Relaxed surfaces of Ba5B3O9F (Pnma)

Miller indices refer to the conventional cell with roughly a = 7.6 Å, b = 14.8 Å, c = 10.3 Å. A slab's termination, or an adsorbate's site, needn't be the most stable one. Unless it was free, the lattice is the bulk crystal's, which may come from another functional.

A (031) slab (36 B, 60 Ba, 12 F and 108 O atoms), relaxed in r2SCAN with the first 108 atoms held:
216
Lattice="7.6344 0 0 0 34.2871 0 0 0 30.9397" pbc="T T F"
F 3.022 7.002 12.229
F 0.796 24.146 12.229
O 5.505 14.494 12.327
O 2.129 16.922 12.261
O 5.946 31.638 12.327
O 1.688 34.066 12.261
F 6.839 7.27 12.358
F 4.613 24.414 12.358
Ba 7.437 12.654 12.644
Ba 4.014 29.798 12.644
Ba 3.62 12.701 12.666
Ba 0.197 29.844 12.666
O 1.719 14.65 12.907
O 2.098 31.794 12.907
B 1.516 16.008 13.101
B 2.301 33.152 13.101
O 1.719 3.026 13.314
Ba 5.439 9.263 13.315
O 2.098 20.17 13.314
Ba 6.012 26.407 13.315
Ba 5.697 5.148 13.488
Ba 5.754 22.291 13.488
O 5.505 2.475 13.555
O 0.512 9.879 13.61
O 2.902 9.93 13.634
O 5.946 19.619 13.555
O 3.306 27.023 13.61
O 0.915 27.073 13.634
B 1.689 10.522 13.919
B 2.128 27.666 13.919
O 0.702 5.109 13.967
O 3.115 22.253 13.967
O 0.702 16.463 14.123
O 3.115 33.607 14.123
B 1.516 4.027 14.252
B 2.301 21.17 14.252
O 1.675 11.775 14.52
O 5.492 11.788 14.526
Ba 5.697 16.113 14.454
O 2.143 28.918 14.52
O 5.96 28.931 14.526
Ba 5.754 33.257 14.454
Ba 1.88 7.449 14.592
Ba 1.937 24.592 14.592
B 6.119 2.392 14.793
B 5.333 19.535 14.793
O 4.519 7.099 14.922
O 6.932 24.242 14.922
O 6.932 1.31 15.078
B 5.506 13.04 15.127
O 4.519 18.453 15.078
B 5.945 30.184 15.127
O 6.719 13.633 15.411
O 4.329 13.683 15.436
O 4.733 30.776 15.411
O 7.123 30.827 15.436
O 2.129 3.943 15.49
O 1.688 21.087 15.49
Ba 1.937 1.271 15.558
Ba 1.88 18.414 15.558
O 5.915 3.392 15.732
Ba 1.622 14.299 15.731
O 5.536 20.536 15.732
Ba 2.195 31.442 15.731
B 5.333 7.554 15.945
B 6.119 24.697 15.945
O 5.536 8.912 16.138
O 5.915 26.055 16.138
Ba 3.62 10.908 16.402
Ba 7.437 10.861 16.38
Ba 4.014 28.005 16.38
Ba 0.197 28.052 16.402
O 1.688 9.068 16.719
F 3.022 16.292 16.688
O 2.129 26.212 16.719
F 0.796 33.435 16.688
O 5.946 6.64 16.785
F 6.839 16.56 16.816
O 5.505 23.784 16.785
F 4.613 33.703 16.816
Ba 0.197 4.847 17.124
Ba 4.014 4.8 17.102
Ba 7.437 21.944 17.102
Ba 3.62 21.99 17.124
O 2.098 6.796 17.366
O 1.719 23.94 17.366
B 2.301 8.154 17.559
B 1.516 25.298 17.559
Ba 6.012 1.409 17.773
O 1.719 12.316 17.772
Ba 5.439 18.553 17.773
O 2.098 29.459 17.772
Ba 5.697 14.437 17.946
Ba 5.754 31.581 17.946
O 5.505 11.765 18.013
O 5.946 28.908 18.013
O 3.306 2.025 18.068
O 0.915 2.075 18.092
O 0.512 19.169 18.068
O 2.902 19.219 18.092
B 2.128 2.668 18.377
O 0.702 14.398 18.426
B 1.689 19.811 18.377
O 3.115 31.542 18.426
O 3.115 8.609 18.581
O 0.702 25.753 18.581
B 1.516 13.316 18.711
B 2.301 30.46 18.711
F 5.38 15.012 7.72
F 6.072 32.155 7.72
Ba 5.591 0.078 8.876
Ba 5.861 17.222 8.876
Ba 5.479 12.848 8.96
Ba 5.973 29.992 8.96
O 2.923 11.163 9.091
O 0.895 28.306 9.091
O 2.999 0.593 9.291
O 0.818 17.736 9.291
O 0.592 0.471 9.384
O 3.225 17.614 9.384
B 1.77 1.196 9.519
B 2.047 18.34 9.519
O 6.85 9.281 9.922
O 4.602 26.425 9.922
B 2.624 12.132 9.967
O 3.325 13.338 10.044
B 1.193 29.275 9.967
O 0.492 30.481 10.044
Ba 5.628 6.924 10.135
Ba 1.824 15.428 10.075
Ba 5.824 24.068 10.135
Ba 1.994 32.572 10.075
O 1.737 2.436 10.162
O 5.588 2.571 10.228
O 2.08 19.58 10.162
O 5.864 19.714 10.228
O 6.794 14.86 10.349
O 4.658 32.003 10.349
B 5.783 9.881 10.546
B 5.669 27.025 10.546
B 5.589 3.852 10.684
Ba 1.872 9.423 10.737
B 5.862 20.996 10.684
Ba 1.945 26.566 10.737
O 4.639 9.105 10.815
O 6.813 26.249 10.815
O 6.773 4.565 10.93
O 4.679 21.708 10.93
O 1.704 11.921 11.026
O 2.113 29.065 11.026
O 4.418 4.518 11.079
O 5.829 11.147 11.131
O 7.034 21.662 11.079
O 5.623 28.291 11.131
Ba 1.74 4.752 11.217
Ba 2.077 21.896 11.217
B 6.078 15.362 11.412
B 5.374 32.506 11.412
O 5.93 16.73 11.619
O 5.522 33.874 11.619
Ba 3.686 1.624 11.787
Ba 7.465 1.559 11.783
Ba 3.987 18.702 11.783
Ba 0.131 18.767 11.787
Ba 5.756 8.24 18.847
Ba 1.573 16.788 18.84
Ba 5.695 25.383 18.847
Ba 2.244 33.932 18.84
O 2.149 3.858 19.108
O 1.668 21.002 19.108
O 6.034 3.897 19.265
B 6.039 11.691 19.292
O 5.418 21.04 19.265
B 5.413 28.835 19.292
O 4.246 16.635 19.524
O 7.206 33.779 19.524
O 6.905 10.64 19.591
O 4.546 27.784 19.591
B 5.969 5.24 19.681
O 7.116 5.999 19.729
B 5.483 22.383 19.681
O 4.336 23.143 19.729
Ba 1.799 10.511 19.83
Ba 2.018 27.654 19.83
O 4.706 5.758 19.949
O 6.746 22.902 19.949
Ba 2.132 6.486 20.044
O 2.074 13.19 19.995
Ba 1.685 23.63 20.044
O 1.743 30.334 19.995
O 5.757 12.719 20.192
B 5.413 16.869 20.242
O 5.694 29.862 20.192
B 6.039 34.012 20.242
O 5.586 1.016 20.391
O 5.866 18.16 20.391
Ba 4.012 2.935 20.691
O 6.099 15.772 20.687
Ba 7.439 20.079 20.691
O 5.353 32.916 20.687
Ba 0.104 2.353 20.831
Ba 3.713 19.496 20.831
O 2.276 1.154 21.205
O 1.542 18.297 21.205
Ba 0.033 14.027 21.315
Ba 3.784 31.171 21.315
F 1.794 8.546 21.404
Ba 3.863 14.677 21.366
F 2.023 25.689 21.404
Ba 7.589 31.821 21.366
O 1.655 15.926 21.512
O 2.162 33.069 21.512
B 1.63 0.042 21.787
B 2.187 17.186 21.787
O 0.418 0.175 22.37
O 3.399 17.319 22.37

A (100) slab (24 B, 40 Ba, 8 F and 72 O atoms), relaxed in r2SCAN:
144
Lattice="10.3039 0 0 0 14.8349 0 0 0 30.6746" pbc="T T F"
Ba 2.691 8.933 8.045
Ba 2.691 13.32 8.045
O 10.139 3.709 8.325
O 3.574 1.055 8.485
O 3.574 6.362 8.485
O 4.294 11.126 8.491
Ba 5.193 3.709 9.228
O 7.82 3.709 9.236
B 9.196 3.709 9.301
F 7.463 11.126 9.42
B 4.352 0.536 9.491
O 9.356 0.502 9.499
Ba 1.237 1.834 9.55
Ba 1.237 5.583 9.55
B 4.352 6.882 9.491
O 9.356 6.915 9.499
O 0.719 8.616 9.655
O 0.719 13.636 9.655
O 2.379 11.126 9.838
B 3.78 11.126 9.759
O 4.011 8.175 9.95
O 4.011 14.077 9.95
B 9.784 8.074 10.047
B 9.784 14.178 10.047
O 5.416 1.152 10.082
O 5.416 6.265 10.082
Ba 9.921 11.126 10.143
O 9.74 3.709 10.634
Ba 6.334 9.127 10.606
Ba 6.334 13.125 10.606
F 2.903 3.709 10.718
O 4.512 11.126 10.942
O 9.02 8.745 11.009
O 9.02 13.507 11.009
Ba 7.834 1.691 11.144
Ba 7.834 5.726 11.144
Ba 2.442 9.129 11.816
Ba 2.442 13.123 11.816
O 5.806 3.709 11.879
O 1.539 1.169 12.21
O 1.539 6.248 12.21
F 7.42 11.126 12.484
O 0.427 11.126 12.59
Ba 4.042 1.735 12.978
Ba 4.042 5.682 12.978
O 6.504 0.222 13.06
B 0.665 0.575 13.101
Ba 0.323 3.709 13.071
B 6.484 3.709 13.07
O 7.855 3.709 13.137
B 0.665 6.843 13.101
O 6.504 7.196 13.06
O 9.696 1.066 13.312
O 9.696 6.352 13.312
O 4.562 8.546 13.44
O 4.562 13.706 13.44
Ba 8.971 9.087 13.666
Ba 8.971 13.165 13.666
O 1.064 7.987 13.787
B 5.832 8.137 13.83
B 1.073 11.126 13.811
O 2.465 11.126 13.827
B 5.832 14.116 13.83
O 1.064 14.265 13.787
Ba 5.315 11.126 14.055
F 2.702 3.709 14.155
O 5.766 3.709 14.246
O 6.478 8.713 14.905
O 6.478 13.539 14.905
Ba 7.744 1.609 15.041
Ba 7.744 5.809 15.041
O 0.337 11.126 14.965
Ba 2.56 9.026 15.633
Ba 2.56 13.226 15.633
O 9.967 3.709 15.71
O 3.826 1.296 15.769
O 3.826 6.122 15.769
O 4.538 11.126 16.429
F 7.602 11.126 16.52
Ba 4.989 3.709 16.62
B 4.472 0.719 16.844
O 7.839 3.709 16.847
B 4.472 6.698 16.844
O 9.24 0.569 16.888
B 9.231 3.709 16.863
O 9.24 6.848 16.888
Ba 1.333 1.67 17.008
Ba 1.333 5.748 17.008
O 5.742 1.129 17.235
O 5.742 6.289 17.235
O 0.607 8.483 17.363
O 0.607 13.769 17.363
O 2.449 11.126 17.537
O 3.8 7.639 17.614
B 9.639 7.992 17.574
B 3.82 11.126 17.605
Ba 9.98 11.126 17.603
B 9.639 14.26 17.574
O 3.8 14.613 17.614
Ba 6.262 9.153 17.696
Ba 6.262 13.1 17.696
O 9.877 3.709 18.085
F 2.884 3.709 18.191
O 8.764 8.587 18.465
O 8.764 13.666 18.465
O 4.498 11.126 18.796
Ba 7.862 1.712 18.858
Ba 7.862 5.706 18.858
Ba 2.47 9.109 19.531
Ba 2.47 13.144 19.531
O 1.284 1.328 19.665
O 5.792 3.709 19.733
O 1.284 6.089 19.665
O 0.564 11.126 20.04
F 7.401 11.126 19.956
Ba 3.97 1.71 20.069
Ba 3.97 5.708 20.069
Ba 0.382 3.709 20.532
B 0.52 0.657 20.627
B 0.52 6.761 20.627
O 4.888 8.569 20.592
O 4.888 13.683 20.592
O 6.293 0.758 20.725
O 6.293 6.66 20.725
O 7.925 3.709 20.837
B 6.524 3.709 20.915
O 9.585 1.199 21.019
O 9.585 6.219 21.019
Ba 9.067 9.252 21.125
Ba 9.067 13.001 21.125
O 0.947 7.92 21.176
B 5.952 7.953 21.184
O 0.947 14.332 21.176
B 5.952 14.299 21.184
F 2.841 3.709 21.255
B 1.108 11.126 21.374
O 2.484 11.126 21.438
Ba 5.111 11.126 21.446
O 6.01 3.709 22.183
O 6.73 8.473 22.189
O 6.73 13.78 22.189
O 0.165 11.126 22.35
Ba 7.612 1.515 22.629
Ba 7.612 5.902 22.629

A (100) slab (36 B, 60 Ba, 12 F and 108 O atoms), relaxed in r2SCAN:
216
Lattice="10.3039 0 0 0 14.8349 0 0 0 38.309" pbc="T T F"
Ba 2.672 8.92 8.027
Ba 2.672 13.333 8.027
O 10.088 3.709 8.374
O 3.524 1.037 8.485
O 3.524 6.38 8.485
O 4.359 11.126 8.481
F 7.586 11.126 9.154
Ba 5.155 3.709 9.273
O 7.775 3.709 9.297
B 4.372 0.509 9.43
B 9.151 3.709 9.356
B 4.372 6.909 9.43
O 9.307 0.495 9.525
O 9.307 6.923 9.525
Ba 1.203 1.839 9.581
Ba 1.203 5.579 9.581
O 0.718 8.587 9.648
O 0.718 13.665 9.648
B 3.825 11.126 9.74
O 2.423 11.126 9.812
O 5.5 1.09 9.919
O 5.5 6.327 9.919
O 4.043 8.203 9.905
O 4.043 14.049 9.905
B 9.766 8.079 10.045
B 9.766 14.174 10.045
Ba 9.981 11.126 10.116
Ba 6.411 9.161 10.332
Ba 6.411 13.091 10.332
F 2.86 3.709 10.681
O 9.697 3.709 10.687
O 4.566 11.126 10.918
O 9.015 8.794 10.985
O 9.015 13.458 10.985
Ba 7.771 1.7 11.185
Ba 7.771 5.718 11.185
Ba 2.47 9.093 11.788
Ba 2.47 13.16 11.788
O 5.699 3.709 11.98
O 1.51 1.208 12.232
O 1.51 6.209 12.232
F 7.423 11.126 12.288
O 0.453 11.126 12.57
O 6.37 0.385 13.127
B 0.637 0.573 13.095
Ba 0.25 3.709 13.127
B 0.637 6.844 13.095
O 6.37 7.033 13.127
Ba 3.958 1.762 13.186
B 6.396 3.709 13.165
O 7.775 3.709 13.195
Ba 3.958 5.656 13.186
O 9.659 1.037 13.308
O 9.659 6.381 13.308
O 4.49 8.479 13.506
O 4.49 13.773 13.506
Ba 8.984 9.141 13.618
Ba 8.984 13.112 13.618
O 1.053 8 13.749
O 2.521 11.126 13.75
O 1.053 14.252 13.749
B 5.793 8.09 13.798
B 1.132 11.126 13.773
B 5.793 14.162 13.798
Ba 5.29 11.126 13.856
F 2.569 3.709 14.331
O 5.704 3.709 14.361
O 6.539 8.797 14.728
O 6.539 13.456 14.728
O 0.437 11.126 14.951
Ba 7.757 1.644 15.09
Ba 7.757 5.773 15.09
Ba 2.569 9.022 15.591
Ba 2.569 13.23 15.591
O 9.89 3.709 15.818
O 3.696 1.275 15.946
O 3.696 6.142 15.946
F 7.841 11.126 16.213
O 4.619 11.126 16.334
B 4.528 0.611 16.828
B 4.528 6.807 16.828
Ba 4.93 3.709 16.854
O 9.221 0.528 16.985
O 5.834 1.029 17.037
O 7.766 3.709 16.952
B 9.155 3.709 16.982
O 5.834 6.389 17.037
O 9.221 6.89 16.985
Ba 1.312 1.744 17.171
Ba 1.312 5.674 17.171
Ba 6.427 9.174 17.37
Ba 6.427 13.079 17.37
O 4.047 7.914 17.518
O 0.685 8.439 17.452
O 2.57 11.126 17.544
B 3.955 11.126 17.544
O 0.685 13.814 17.452
O 4.047 14.339 17.518
B 9.681 8.019 17.641
Ba 10.072 11.126 17.596
B 9.681 14.233 17.641
O 9.799 3.709 18.201
F 2.728 3.709 18.28
O 8.829 8.715 18.482
O 8.829 13.537 18.482
O 4.668 11.126 18.72
Ba 7.714 1.638 18.908
Ba 7.714 5.78 18.908
Ba 2.59 9.055 19.401
Ba 2.59 13.197 19.401
O 5.636 3.709 19.589
O 1.475 1.298 19.827
O 1.475 6.12 19.827
F 7.576 11.126 20.029
O 0.505 11.126 20.108
B 0.623 0.602 20.668
Ba 0.232 3.709 20.713
B 0.623 6.816 20.668
O 6.256 0.496 20.791
B 6.349 3.709 20.765
O 7.734 3.709 20.765
O 6.256 6.921 20.791
O 9.619 1.021 20.857
Ba 3.877 1.756 20.939
Ba 3.877 5.661 20.939
O 9.619 6.396 20.857
Ba 8.992 9.161 21.138
Ba 8.992 13.091 21.138
O 1.083 7.945 21.324
O 4.47 8.446 21.272
B 1.148 11.126 21.327
O 4.47 13.806 21.272
O 1.083 14.307 21.324
O 2.538 11.126 21.357
B 5.776 8.028 21.481
Ba 5.374 11.126 21.455
B 5.776 14.224 21.481
O 5.685 3.709 21.975
F 2.463 3.709 22.096
O 6.608 8.693 22.363
O 6.608 13.56 22.363
O 0.414 11.126 22.491
Ba 7.735 1.605 22.718
Ba 7.735 5.812 22.718
Ba 2.547 9.061 23.219
Ba 2.547 13.191 23.219
O 9.867 3.709 23.358
O 3.765 1.379 23.581
O 3.765 6.038 23.581
O 4.6 11.126 23.948
F 7.735 11.126 23.978
B 4.511 0.673 24.511
Ba 5.014 3.709 24.453
B 9.172 3.709 24.536
B 4.511 6.745 24.511
O 9.251 0.583 24.56
O 7.782 3.709 24.559
O 9.251 6.835 24.56
Ba 1.319 1.723 24.691
Ba 1.319 5.694 24.691
O 5.814 1.062 24.803
O 5.814 6.356 24.803
O 0.645 8.454 25.001
O 0.645 13.798 25.001
Ba 6.346 9.179 25.123
O 2.529 11.126 25.114
B 3.908 11.126 25.144
Ba 6.346 13.073 25.123
O 3.934 7.802 25.182
B 9.667 7.991 25.214
Ba 10.054 11.126 25.182
B 9.667 14.262 25.214
O 3.934 14.45 25.182
O 9.851 3.709 25.739
F 2.881 3.709 26.021
O 8.793 8.626 26.077
O 8.793 13.627 26.077
O 4.605 11.126 26.329
Ba 7.834 1.675 26.521
Ba 7.834 5.742 26.521
Ba 2.533 9.117 27.124
Ba 2.533 13.135 27.124
O 1.289 1.377 27.324
O 1.289 6.04 27.324
O 5.738 3.709 27.391
O 0.606 11.126 27.622
F 7.443 11.126 27.628
Ba 3.893 1.744 27.977
Ba 3.893 5.674 27.977
Ba 0.323 3.709 28.193
B 0.538 0.661 28.264
B 0.538 6.756 28.264
O 6.261 0.786 28.404
O 6.261 6.632 28.404
O 4.804 8.508 28.39
O 4.804 13.744 28.39
O 7.881 3.709 28.497
B 6.479 3.709 28.569
O 9.586 1.17 28.661
O 9.586 6.247 28.661
Ba 9.101 9.256 28.728
Ba 9.101 12.996 28.728
O 0.996 7.912 28.784
O 0.996 14.34 28.784
B 5.932 7.926 28.879
B 5.932 14.326 28.879
B 1.153 11.126 28.953
O 2.529 11.126 29.012
Ba 5.149 11.126 29.036
F 2.717 3.709 29.155
O 5.944 3.709 29.828
O 6.78 8.455 29.824
O 6.78 13.797 29.824
O 0.216 11.126 29.935
Ba 7.632 1.502 30.282
Ba 7.632 5.915 30.282
